Relaxed structures from a DFT study of an O vacancy near the interface of amorphous HfO2 on amorphous In3GaZn2O8

They can include metastable forms and reference structures, such as a clean host or a free molecule. Learned potentials proposed many of the starting structures, and made any amorphous part.

A periodic cell (Ga20Hf80In60O319Zn40, charge +1, net moment 1 μB), relaxed in HSE06:
519
Lattice="11 11 0 -11 11 0 0 0 26.6804" pbc="T T T"
O 4.366 5.792 0.333
In 1.721 9.257 0.288
O 4.343 16.779 0.326
In 1.723 20.245 0.269
O -5.945 11.027 0.529
O 5.06 11.036 0.533
O -7.516 8.289 0.716
O 3.484 8.297 0.718
Ga 0.834 4.083 0.751
Ga 0.833 15.086 0.759
O -0.493 5.398 0.92
O -0.493 16.399 0.915
In -1.357 1.83 0.954
In -1.359 12.833 0.964
O 0.403 7.795 1.121
Zn -5.928 12.887 1.108
Zn 5.076 12.894 1.117
O 0.414 18.786 1.116
O -3.964 5.308 1.426
Zn -4.101 7.393 1.424
Zn 6.905 7.401 1.429
O -3.962 16.316 1.428
O -3.571 9.68 1.474
O 7.436 9.689 1.472
O -2.148 7.36 1.566
O -2.141 18.366 1.562
In -1.391 9.406 1.799
In -1.388 20.406 1.794
O 0.604 2.594 1.907
O 0.695 10.226 1.906
In -9.098 11.947 1.935
In 1.902 11.954 1.946
O 0.602 13.599 1.917
O 0.697 21.218 1.894
O 1.944 5.077 1.958
In -6.149 9.525 1.965
In 4.854 9.529 1.964
O 1.941 16.074 1.971
In 3.664 6.536 2.107
In 3.661 17.53 2.105
Zn -3.785 11.416 2.319
Zn 7.22 11.418 2.327
In -2.101 5.275 2.358
Ga 0.733 6.467 2.403
O -7.438 13.157 2.432
O 3.565 13.16 2.44
Zn -5.058 15.14 2.441
In -2.099 16.28 2.354
Ga 0.736 17.469 2.408
O -1.766 11.419 2.486
O 9.239 11.421 2.483
O -4.552 13.292 2.512
O 6.453 13.293 2.518
Zn 5.945 15.14 2.452
O -1.821 3.215 2.77
O -5.622 7.631 2.757
O 5.381 7.636 2.76
O -1.825 14.218 2.772
O -7.892 10.414 2.921
O 3.109 10.415 2.922
Zn 3.026 3.827 3.264
O 2.118 7.372 3.26
Zn 3.026 14.826 3.277
O 2.121 18.372 3.264
O 4.607 5.045 3.439
O 4.606 16.045 3.443
O -5.24 10.711 3.555
O 5.761 10.711 3.557
O -0.51 5.989 3.656
In 1.521 9.261 3.699
O -0.508 16.986 3.657
In 1.521 20.261 3.695
O -0.756 9.106 3.886
Zn 4.203 11.85 3.855
Zn -6.798 11.852 3.85
O -0.753 20.104 3.884
In 0.004 3.348 4.003
Zn -3.232 13.451 3.973
Zn 7.776 13.451 3.977
In 0.001 14.355 4.008
O -3.11 5.631 4.241
O -3.107 16.635 4.242
O 0.652 1.279 4.309
O 0.652 12.284 4.312
In -1.072 11.125 4.527
In 9.927 11.121 4.526
O 1.846 3.999 4.746
In -5.249 6.588 4.665
In 5.755 6.587 4.664
In -1.781 7.396 4.67
In -1.779 18.396 4.672
O 1.846 14.998 4.758
O -3.739 8.103 4.869
O 7.264 8.104 4.869
O -3.007 11.683 4.941
O 7.994 11.681 4.941
In -4.386 9.941 5.328
In 6.612 9.938 5.33
O -7.55 12.312 5.509
O 3.449 12.313 5.512
O -1.207 3.672 5.635
O -1.206 14.676 5.641
O 3.812 6.907 5.67
O -9.174 9.304 5.744
O 1.824 9.298 5.746
O -3.941 14.102 5.682
O 7.058 14.099 5.685
O 3.811 17.907 5.674
Ga -2.918 4.658 5.853
Ga -2.916 15.66 5.854
In 2.59 5.259 6.215
In 2.587 16.261 6.225
O -4.692 5.518 6.349
O -6.279 9.705 6.325
O 4.718 9.706 6.326
In -9.49 12.095 6.255
In 1.509 12.107 6.26
O -4.69 16.52 6.35
Ga -7.671 8.468 6.514
Ga 3.329 8.466 6.514
O -0.372 11.017 6.531
O 10.627 11.011 6.529
O -1.117 7.909 6.552
O -1.114 18.906 6.555
Ga -6.76 11.401 6.915
Ga 4.237 11.401 6.918
In -3.39 12.429 6.948
Zn -5.501 14.597 6.87
Zn 5.497 14.595 6.873
Zn 0.295 9.158 6.978
In 7.606 12.424 6.95
Zn 0.298 20.152 6.978
O -3.579 10.365 7.206
O 7.42 10.361 7.208
O -5.449 12.571 7.395
O 5.549 12.569 7.398
O 3.825 4.258 7.487
O -2.194 5.294 7.452
O 1.009 5.492 7.48
O 3.824 15.259 7.493
O -2.197 16.296 7.457
O 1.004 16.494 7.487
In -0.436 3.952 7.657
In -0.441 14.955 7.668
O 0.832 2.227 7.916
Ga -1.862 7.025 7.939
O -8.28 11.271 7.915
O 2.717 11.274 7.918
O 0.831 13.233 7.923
Ga -1.861 18.026 7.945
O -1.936 2.296 8.068
O -1.938 13.3 8.072
Zn -4.651 6.049 8.168
O 2.801 8.099 8.245
Zn -4.642 17.048 8.171
O 2.797 19.098 8.243
In -0.716 11.566 8.57
In 10.281 11.559 8.566
O -3.472 7.542 8.736
O 7.528 7.542 8.742
O -4.676 15.078 8.808
O 6.322 15.077 8.806
O 0.46 9.753 8.865
O 0.458 20.748 8.866
Zn 1.463 6.706 8.97
Zn 1.459 17.703 8.977
In -3.978 9.648 9.084
In 7.018 9.645 9.088
O -0.599 7.003 9.285
Zn -8.875 12.907 9.344
O -0.604 18.002 9.296
Zn -5.586 12.316 9.406
Zn 5.412 12.312 9.411
Zn 2.119 12.916 9.359
In 4.297 4.457 9.532
In -8.403 9.766 9.527
In 2.599 9.77 9.527
In 4.294 15.455 9.539
O -5.987 10.384 9.576
O 5.007 10.38 9.577
In -2.993 3.345 9.741
O -1.979 10.03 9.737
O 9.019 10.026 9.739
O 7.278 12.245 9.728
O -3.722 12.253 9.735
O -0.977 4.219 9.782
O -5.745 6.411 9.824
O 5.257 6.411 9.83
In -2.996 14.346 9.755
O -0.988 15.221 9.795
O -7.026 13.447 9.88
O 3.974 13.445 9.886
O 2.652 5.641 10.242
O 2.649 16.64 10.245
Ga -0.512 8.785 10.253
Ga -0.517 19.782 10.257
O -0.591 1.174 10.519
O -0.594 12.185 10.522
O 1.314 8.023 10.705
O -8.698 11.43 10.736
O 2.306 11.43 10.745
O 1.318 19.021 10.707
Ga -1.212 5.886 10.769
Ga -1.223 16.884 10.785
In -4.008 7.037 10.975
In 6.988 7.036 10.988
In 3.765 7.167 11.131
In 3.762 18.169 11.127
O 1.637 2.941 11.185
O -3.002 5.252 11.158
O -4.361 9.056 11.159
O 6.633 9.055 11.165
O 1.633 13.947 11.182
O -3.015 16.247 11.182
O -1.848 7.643 11.318
In -2.494 11.567 11.252
In 8.503 11.566 11.252
O -1.857 18.642 11.328
O -7.434 9.135 11.536
O 3.562 9.131 11.542
Ga -5.843 10.116 11.532
Ga 5.152 10.115 11.536
In -0.403 3.01 11.554
In -0.407 14.016 11.579
O -2.494 2.691 11.76
Zn -10.261 11.358 11.834
Zn 0.741 11.371 11.838
O -2.502 13.689 11.782
In -7.448 12.901 11.907
In 3.552 12.905 11.918
O 4.039 4.046 12.112
In 2.029 4.764 12.09
O -0.216 9.674 12.081
O 4.032 15.05 12.107
In 2.02 15.766 12.098
O -0.217 20.665 12.082
O -0.134 5.207 12.157
O -5.583 11.873 12.228
O 5.416 11.867 12.228
O -0.14 16.215 12.168
O -5.604 6.734 12.538
O 5.392 6.727 12.554
In 1.304 8.311 12.774
In 1.298 19.293 12.777
Zn -2.966 4.194 12.893
Zn -2.992 15.182 12.922
O -2.948 10.686 13.034
O 8.055 10.692 13.039
In -1.893 8.78 13.071
In -1.899 19.779 13.081
O -0.195 1.496 13.157
O 2.582 6.583 13.158
O -0.168 12.509 13.157
O 2.593 17.577 13.16
Ga 4.959 5.076 13.282
Ga 4.964 16.083 13.262
O -8.384 11.983 13.546
O 2.625 12.012 13.571
O -5.797 9.846 13.667
O 5.199 9.847 13.678
O -0.316 7.465 13.845
O 6.387 15.092 13.799
O 1.251 3.918 13.942
O 1.23 14.93 13.947
O -4.636 15.077 13.855
O -0.321 18.471 13.855
Zn -5.14 8.038 13.966
Zn 5.854 8.036 13.983
O -3.279 7.743 14.102
O 7.714 7.745 14.116
Hf -4.644 11.414 14.199
Hf 6.358 11.406 14.209
Hf -0.038 5.552 14.341
Zn -7.636 10.338 14.3
Zn 3.37 10.366 14.321
O -1.813 4.573 14.411
O -1.832 15.593 14.422
Hf -0.047 16.563 14.366
Hf 1.181 2.014 14.636
O 2.221 8.777 14.634
O 2.216 19.748 14.637
Zn -1.212 11.75 14.687
Zn 9.791 11.723 14.718
Hf 1.196 13.037 14.681
O 4.283 5.292 15.01
O 4.316 16.29 15.005
O -5.795 12.909 15.146
O 5.224 12.93 15.105
Hf 3.109 7 15.319
Hf 3.121 17.984 15.332
O -10.512 10.944 15.393
O 0.487 10.969 15.401
O -2.932 11.527 15.377
O 8.075 11.475 15.403
Zn -2.715 6.719 15.563
Zn -2.731 17.704 15.576
O -0.513 2.479 15.684
O -6.111 7.954 15.666
O 4.869 7.972 15.682
O -0.552 13.46 15.659
O 1.466 5.917 15.787
Hf -5.235 14.899 15.816
Hf 5.813 14.905 15.768
O 1.474 16.904 15.81
O -0.996 5.945 16.231
O -5.108 10.734 16.177
O 5.865 10.762 16.189
O -8.548 13.235 16.218
O 2.472 13.38 16.231
O -1.003 16.948 16.248
O -7.851 10.635 16.27
O 3.125 10.718 16.289
Hf -1.759 3.851 16.432
O -4.018 5.433 16.392
O -3.552 13.848 16.439
O 7.488 13.82 16.398
Hf -1.75 14.867 16.44
O -4.1 16.466 16.397
Hf -9.632 9.716 16.669
Hf 1.375 9.764 16.674
Hf 4.345 12.218 16.845
Hf -6.648 12.11 16.854
O -3.353 7.93 17.071
O 7.636 7.939 17.075
O 2.411 7.801 17.237
Hf -5.187 8.908 17.188
Hf 5.808 8.93 17.196
Hf -3.214 11.948 17.312
Hf 7.795 11.934 17.328
O 4.674 14.4 17.349
O 2.475 18.815 17.252
O -0.257 8.329 17.352
O -6.521 14.446 17.358
O -0.211 19.295 17.379
Hf 0.58 6.489 17.566
O 0.144 15.13 17.598
Hf 0.642 17.416 17.634
O 0.367 4.229 17.662
O -1.542 10.719 17.679
O 9.465 10.71 17.683
Hf 2.153 3.24 17.83
Hf 2.025 14.329 17.907
O -1.691 2.134 18.196
O -2.269 4.7 18.208
O -1.743 13.115 18.231
O -2.356 15.691 18.212
Hf -3.884 6.024 18.347
O -5.046 12.288 18.311
O 5.948 12.27 18.328
O -5.675 7.383 18.438
O 5.305 7.4 18.449
Hf -1.987 8.85 18.363
Hf -3.916 17.03 18.352
Hf -1.96 19.822 18.354
O -6.494 9.9 18.511
O 4.49 9.89 18.532
O -3.785 10.026 18.522
O 7.218 10.03 18.527
O -9.695 10.66 18.465
O 1.286 10.692 18.478
O -7.596 12.798 18.667
O 3.371 12.9 18.678
O 2.187 16.194 18.709
O 0.966 2.139 19.071
O 0.908 13.159 19.129
Hf -0.47 0.592 19.202
Hf -0.51 11.6 19.227
O -5.032 15.786 19.277
O 6.038 15.797 19.325
Hf -0.839 3.717 19.414
Hf -7.367 8.148 19.398
Hf 5.259 13.998 19.448
Hf -0.943 14.708 19.433
O -0.234 5.922 19.499
O -2.629 7.198 19.502
Hf 3.66 8.167 19.453
Hf -5.754 13.981 19.467
O -0.305 16.899 19.506
O -2.651 18.21 19.509
O 1.563 7.763 19.797
O 1.525 18.736 19.758
O -0.97 9.51 20
Hf -5.097 10.685 20.036
Hf 5.887 10.695 20.025
O -0.966 20.506 19.993
Hf -8.482 11.664 20.106
Hf 2.5 11.715 20.099
O 6.856 13.444 20.502
O -4.16 13.458 20.519
O 3.596 6.425 20.567
Hf 1.541 16.799 20.634
O -1.1 1.983 20.666
O -2.206 4.503 20.725
Hf 1.52 5.857 20.733
O -8.268 9.715 20.749
O -6.461 12.033 20.738
O 4.526 12.048 20.726
O -1.165 12.974 20.699
O -2.293 15.526 20.719
O 3.645 17.563 20.651
O 2.726 9.769 20.778
O -5.924 9.027 20.902
O 5.045 8.998 20.913
O 0.582 4.015 21.011
O -10.348 11.199 20.993
O 0.634 11.224 21.006
O 0.483 15.019 21.039
Hf -1.688 6.361 21.143
O 4.323 14.7 21.147
Hf -1.687 17.358 21.139
Hf 0.715 9.13 21.207
O -6.682 14.674 21.165
Hf 0.712 20.084 21.194
O -3.668 10.636 21.381
O 7.291 10.618 21.394
O -8.677 12.921 21.724
O 2.308 12.955 21.726
O 0.118 6.997 21.898
O 0.119 17.998 21.881
Hf -3.485 3.507 21.977
Hf -3.494 14.505 22.006
Hf 0.349 2.152 22.084
O -2.938 7.622 22.103
Hf 0.318 13.178 22.086
O -2.94 18.615 22.111
Hf 4.395 5.489 22.237
Hf 4.41 16.503 22.23
O -4.568 5.225 22.371
O -4.588 16.224 22.388
O 2.272 16.652 22.531
O 2.272 5.695 22.59
Hf -7.086 9.141 22.608
Hf 3.894 9.18 22.632
Hf -2.775 9.535 22.674
Hf 8.214 9.529 22.675
Hf -6.825 13.145 22.669
Hf 4.169 13.171 22.66
O 1.963 8.596 22.836
O -0.758 9.417 22.804
O 1.975 19.575 22.828
O -0.766 20.414 22.796
O -2.131 5.374 23.071
O -6.778 11.036 23.126
O 4.217 11.072 23.135
O -2.136 16.358 23.071
O 6.215 13.38 23.242
O -2.084 2.627 23.259
O -6.181 7.379 23.268
O 4.75 7.378 23.253
O -4.792 13.373 23.262
O -2.086 13.626 23.28
O 4.04 4.061 23.645
O 4.052 15.063 23.634
O 0.605 0.695 23.715
O 0.606 11.699 23.726
O 0.442 3.267 23.809
Hf -3.729 6.596 23.801
O 0.437 14.272 23.824
Hf -3.714 17.589 23.804
Hf 1.362 17.876 23.824
Hf 1.361 6.92 23.89
O -2.369 10.926 24.248
O 8.628 10.92 24.243
O -3.707 8.657 24.265
O 7.277 8.651 24.266
Hf -1.269 4.226 24.544
O -7.779 12.827 24.564
O 3.224 12.857 24.577
Hf -1.273 15.23 24.561
Hf -0.476 10.273 24.701
Hf -3.449 12.711 24.678
Hf 7.552 12.714 24.659
Hf -0.476 21.259 24.689
O -7.236 9.206 24.847
O -0.063 5.933 24.917
O 3.771 9.23 24.851
O -4.852 11.208 24.944
O 6.149 11.215 24.942
O -0.055 16.926 24.908
O -5.232 5.809 25
O 5.765 5.83 24.995
O 2.824 17.316 25.04
O 2.809 6.339 25.096
O 0.601 19.521 25.242
Hf 1.182 1.914 25.26
O 0.608 8.536 25.254
Hf -6.862 11.121 25.273
Hf 4.142 11.15 25.282
Hf 1.178 12.922 25.266
O -2.953 3.521 25.464
O -2.579 6.258 25.478
O -2.964 14.524 25.476
O -2.566 17.248 25.477
Hf 3.857 4.359 25.618
Hf -6.497 7.398 25.597
Hf 4.509 7.417 25.599
Hf 3.857 15.341 25.605
Hf -3.696 9.908 26.084
Hf 7.308 9.917 26.083
O -0.139 0.585 26.187
O -0.398 3.135 26.2
O -1.693 9.165 26.22
O -0.139 11.588 26.2
O -0.404 14.133 26.211
O -1.693 20.164 26.211
O 2.17 3.526 26.277
Zn -4.232 4.688 26.304
O 2.164 14.532 26.284
Zn -4.236 15.701 26.307
Hf -0.983 7.121 26.378
O -5.732 14.207 26.413
O 5.274 14.194 26.405
Hf -0.961 18.124 26.366
O -8.613 11.3 26.506
O 2.389 11.309 26.514
O -4.942 8.31 26.555
O 6.056 8.324 26.566
O -3.033 11.976 26.626
O 7.972 11.98 26.614
